Relaxed surfaces of ScIn2Se4 (R-3m)

Miller indices refer to the conventional cell with roughly a = 4.1 Å, c = 41.8 Å. A slab's termination, or an adsorbate's site, needn't be the most stable one. Unless it was free, the lattice is the bulk crystal's, which may come from another functional.

A (0001) slab (2 In, 1 Sc and 4 Se atoms), relaxed in RPBE:
7
Lattice="4.0557 0 0 -2.0279 3.5123 0 0 0 25.6079" pbc="T T F"
Se 0 0 7.344
In 2.028 1.171 8.635
Se 2.028 1.171 11.33
Sc 0 0 12.804
Se 0 2.342 14.278
In 0 2.342 16.973
Se 0 0 18.264

A (0001) slab with H added as an adsorbate (1 H, 6 In, 3 Sc and 12 Se atoms), relaxed in RPBE with the first 15 atoms held:
22
Lattice="0 7.0247 0 -6.0836 3.5123 0 0 0 25.6079" pbc="T T F"
Se 0 0 6.094
Se -2.028 3.512 6.094
Se -4.056 7.025 6.094
In -2.028 1.171 7.385
In -4.056 4.683 7.385
In 0 4.683 7.385
Se -2.028 1.171 10.08
Se -4.056 4.683 10.08
Se 0 4.683 10.08
Sc 0 0 11.554
Sc -2.028 3.512 11.554
Sc -4.056 7.025 11.554
Se -4.056 2.342 13.028
Se 0 2.342 13.028
Se -2.028 5.854 13.028
H -2 1.155 15.086
In -0.365 2.218 15.716
In -4.02 2.321 15.746
In -2.103 6.232 15.716
Se -2.144 3.767 16.926
Se -4.334 6.998 16.926
Se -6.025 3.478 17.104

A (0001) slab with H added as an adsorbate (1 H, 6 In, 3 Sc and 12 Se atoms), relaxed in RPBE with the first 15 atoms held:
22
Lattice="0 7.0247 0 -6.0836 3.5123 0 0 0 25.6079" pbc="T T F"
Se 0 0 6.094
Se -2.028 3.512 6.094
Se -4.056 7.025 6.094
In -2.028 1.171 7.385
In -4.056 4.683 7.385
In 0 4.683 7.385
Se -2.028 1.171 10.08
Se -4.056 4.683 10.08
Se 0 4.683 10.08
Sc 0 0 11.554
Sc -2.028 3.512 11.554
Sc -4.056 7.025 11.554
Se -4.056 2.342 13.028
Se 0 2.342 13.028
Se -2.028 5.854 13.028
In -3.387 2.499 15.924
In -1.83 5.201 15.932
Se -3.549 6.983 17.188
Se -5.786 10.152 17.161
In -5.651 5.622 17.812
Se -1.375 3.092 19.366
H -0.647 4.383 19.428

A (0001) slab (6 In, 3 Sc and 12 Se atoms), relaxed in RPBE with the first 15 atoms held:
21
Lattice="0 7.0247 0 -6.0836 3.5123 0 0 0 25.6079" pbc="T T F"
Se 0 0 6.094
Se -2.028 3.512 6.094
Se -4.056 7.025 6.094
In -2.028 1.171 7.385
In -4.056 4.683 7.385
In 0 4.683 7.385
Se -2.028 1.171 10.08
Se -4.056 4.683 10.08
Se 0 4.683 10.08
Sc 0 0 11.554
Sc -2.028 3.512 11.554
Sc -4.056 7.025 11.554
Se -4.056 2.342 13.028
Se 0 2.342 13.028
Se -2.028 5.854 13.028
In -4.043 2.334 15.722
In -6.069 5.847 15.726
In -2.015 5.845 15.726
Se -6.067 3.503 17.014
Se -2.019 3.502 17.015
Se -4.042 7.022 17.015

A (0001) slab with OH added as an adsorbate (1 H, 6 In, 1 O, 3 Sc and 12 Se atoms), relaxed in RPBE with the first 15 atoms held:
23
Lattice="0 7.0247 0 -6.0836 3.5123 0 0 0 25.6079" pbc="T T F"
Se 0 0 6.094
Se -2.028 3.512 6.094
Se -4.056 7.025 6.094
In -2.028 1.171 7.385
In -4.056 4.683 7.385
In 0 4.683 7.385
Se -2.028 1.171 10.08
Se -4.056 4.683 10.08
Se 0 4.683 10.08
Sc 0 0 11.554
Sc -2.028 3.512 11.554
Sc -4.056 7.025 11.554
Se -4.056 2.342 13.028
Se 0 2.342 13.028
Se -2.028 5.854 13.028
In -0.004 2.341 15.699
In -2.024 5.854 15.699
Se -0.2 0.117 17.12
Se -1.828 3.629 17.12
Se -4.056 6.763 17.133
In -4.056 9.337 17.744
O -4.056 9.151 19.77
H -4.056 2.987 20.221

A (0001) slab with OH added as an adsorbate (1 H, 6 In, 1 O, 3 Sc and 12 Se atoms), relaxed in RPBE with the first 15 atoms held:
23
Lattice="0 7.0247 0 -6.0836 3.5123 0 0 0 25.6079" pbc="T T F"
Se 0 0 6.094
Se -2.028 3.512 6.094
Se -4.056 7.025 6.094
In -2.028 1.171 7.385
In -4.056 4.683 7.385
In 0 4.683 7.385
Se -2.028 1.171 10.08
Se -4.056 4.683 10.08
Se 0 4.683 10.08
Sc 0 0 11.554
Sc -2.028 3.512 11.554
Sc -4.056 7.025 11.554
Se -4.056 2.342 13.028
Se 0 2.342 13.028
Se -2.028 5.854 13.028
O -2.028 1.171 15.301
In -3.993 2.305 15.736
In -0.063 2.305 15.736
In -2.028 5.927 15.736
H -2.028 1.171 16.281
Se -5.949 3.435 17.072
Se -2.028 3.667 17.072
Se -4.19 6.947 17.072

A (0001) slab with OH added as an adsorbate (1 H, 6 In, 1 O, 3 Sc and 12 Se atoms), relaxed in RPBE with the first 15 atoms held:
23
Lattice="0 7.0247 0 -6.0836 3.5123 0 0 0 25.6079" pbc="T T F"
Se 0 0 6.094
Se -2.028 3.512 6.094
Se -4.056 7.025 6.094
In -2.028 1.171 7.385
In -4.056 4.683 7.385
In 0 4.683 7.385
Se -2.028 1.171 10.08
Se -4.056 4.683 10.08
Se 0 4.683 10.08
Sc 0 0 11.554
Sc -2.028 3.512 11.554
Sc -4.056 7.025 11.554
Se -4.056 2.342 13.028
Se 0 2.342 13.028
Se -2.028 5.854 13.028
H -2.016 1.176 14.099
O -2.011 1.181 15.076
In -3.886 2.264 15.812
In -0.135 2.264 15.815
In -2.01 6.039 15.817
Se -5.927 3.441 17.088
Se -2.009 3.682 17.089
Se -4.176 6.954 17.088

A (0001) slab with C added as an adsorbate (1 C, 6 In, 3 Sc and 12 Se atoms), relaxed in RPBE with the first 15 atoms held:
22
Lattice="0 7.0247 0 -6.0836 3.5123 0 0 0 25.6079" pbc="T T F"
Se 0 0 6.094
Se -2.028 3.512 6.094
Se -4.056 7.025 6.094
In -2.028 1.171 7.385
In -4.056 4.683 7.385
In 0 4.683 7.385
Se -2.028 1.171 10.08
Se -4.056 4.683 10.08
Se 0 4.683 10.08
Sc 0 0 11.554
Sc -2.028 3.512 11.554
Sc -4.056 7.025 11.554
Se -4.056 2.342 13.028
Se 0 2.342 13.028
Se -2.028 5.854 13.028
In -0.01 2.133 15.851
In -1.858 5.954 15.852
In -4.244 9.469 15.85
C -0.01 7.023 16.462
Se -2.038 3.509 16.946
Se -4.066 7.024 16.942
Se -0.013 7.026 18.376

A (0001) slab with O added as an adsorbate (6 In, 1 O, 3 Sc and 12 Se atoms), relaxed in RPBE with the first 15 atoms held:
22
Lattice="0 7.0247 0 -6.0836 3.5123 0 0 0 25.6079" pbc="T T F"
Se 0 0 6.094
Se -2.028 3.512 6.094
Se -4.056 7.025 6.094
In -2.028 1.171 7.385
In -4.056 4.683 7.385
In 0 4.683 7.385
Se -2.028 1.171 10.08
Se -4.056 4.683 10.08
Se 0 4.683 10.08
Sc 0 0 11.554
Sc -2.028 3.512 11.554
Sc -4.056 7.025 11.554
Se -4.056 2.342 13.028
Se 0 2.342 13.028
Se -2.028 5.854 13.028
In 0 1.954 15.958
In -4.391 2.535 15.958
In -1.692 6.048 15.958
Se -2.028 3.512 16.749
Se -4.056 7.025 16.749
Se 0 0 18.004
O 0 0 19.675

A (0001) slab with O added as an adsorbate (6 In, 1 O, 3 Sc and 12 Se atoms), relaxed in RPBE with the first 15 atoms held:
22
Lattice="0 7.0247 0 -6.0836 3.5123 0 0 0 25.6079" pbc="T T F"
Se 0 0 6.094
Se -2.028 3.512 6.094
Se -4.056 7.025 6.094
In -2.028 1.171 7.385
In -4.056 4.683 7.385
In 0 4.683 7.385
Se -2.028 1.171 10.08
Se -4.056 4.683 10.08
Se 0 4.683 10.08
Sc 0 0 11.554
Sc -2.028 3.512 11.554
Sc -4.056 7.025 11.554
Se -4.056 2.342 13.028
Se 0 2.342 13.028
Se -2.028 5.854 13.028
O -2.037 1.176 15.215
In -3.783 2.184 15.939
In -0.287 2.185 15.933
In -2.036 6.18 15.933
Se -5.845 3.375 17.136
Se -2.034 3.802 17.138
Se -4.309 6.885 17.138

A (0001) slab with CO added as an adsorbate (1 C, 6 In, 1 O, 3 Sc and 12 Se atoms), relaxed in RPBE with the first 15 atoms held:
23
Lattice="0 7.0247 0 -6.0836 3.5123 0 0 0 25.6079" pbc="T T F"
Se 0 0 6.094
Se -2.028 3.512 6.094
Se -4.056 7.025 6.094
In -2.028 1.171 7.385
In -4.056 4.683 7.385
In 0 4.683 7.385
Se -2.028 1.171 10.08
Se -4.056 4.683 10.08
Se 0 4.683 10.08
Sc 0 0 11.554
Sc -2.028 3.512 11.554
Sc -4.056 7.025 11.554
Se -4.056 2.342 13.028
Se 0 2.342 13.028
Se -2.028 5.854 13.028
In -6.082 5.854 15.725
In -2.028 5.853 15.723
In -4.055 9.364 15.723
Se -2.029 3.512 17.013
Se -4.053 7.024 17.014
Se 0 7.022 17.012
C -0.122 4.63 21.301
O -0.485 5.353 22.104

A (0001) slab with N added as an adsorbate (6 In, 1 N, 3 Sc and 12 Se atoms), relaxed in RPBE with the first 15 atoms held:
22
Lattice="0 7.0247 0 -6.0836 3.5123 0 0 0 25.6079" pbc="T T F"
Se 0 0 6.094
Se -2.028 3.512 6.094
Se -4.056 7.025 6.094
In -2.028 1.171 7.385
In -4.056 4.683 7.385
In 0 4.683 7.385
Se -2.028 1.171 10.08
Se -4.056 4.683 10.08
Se 0 4.683 10.08
Sc 0 0 11.554
Sc -2.028 3.512 11.554
Sc -4.056 7.025 11.554
Se -4.056 2.342 13.028
Se 0 2.342 13.028
Se -2.028 5.854 13.028
In -3.687 2.653 15.901
In -2.113 5.379 15.901
In -0.343 2.54 16.404
Se -0.028 6.878 16.803
Se -3.943 7.122 16.803
N -1.149 3.005 18.456
Se -2.634 3.862 18.569

A (0001) slab with N added as an adsorbate (6 In, 1 N, 3 Sc and 12 Se atoms), relaxed in RPBE with the first 15 atoms held:
22
Lattice="0 7.0247 0 -6.0836 3.5123 0 0 0 25.6079" pbc="T T F"
Se 0 0 6.094
Se -2.028 3.512 6.094
Se -4.056 7.025 6.094
In -2.028 1.171 7.385
In -4.056 4.683 7.385
In 0 4.683 7.385
Se -2.028 1.171 10.08
Se -4.056 4.683 10.08
Se 0 4.683 10.08
Sc 0 0 11.554
Sc -2.028 3.512 11.554
Sc -4.056 7.025 11.554
Se -4.056 2.342 13.028
Se 0 2.342 13.028
Se -2.028 5.854 13.028
N -2.028 1.171 15.522
In -3.739 2.158 16.353
In -0.317 2.158 16.353
In -2.028 6.22 16.353
Se -5.764 3.328 17.536
Se -2.028 3.882 17.536
Se -4.376 6.84 17.536
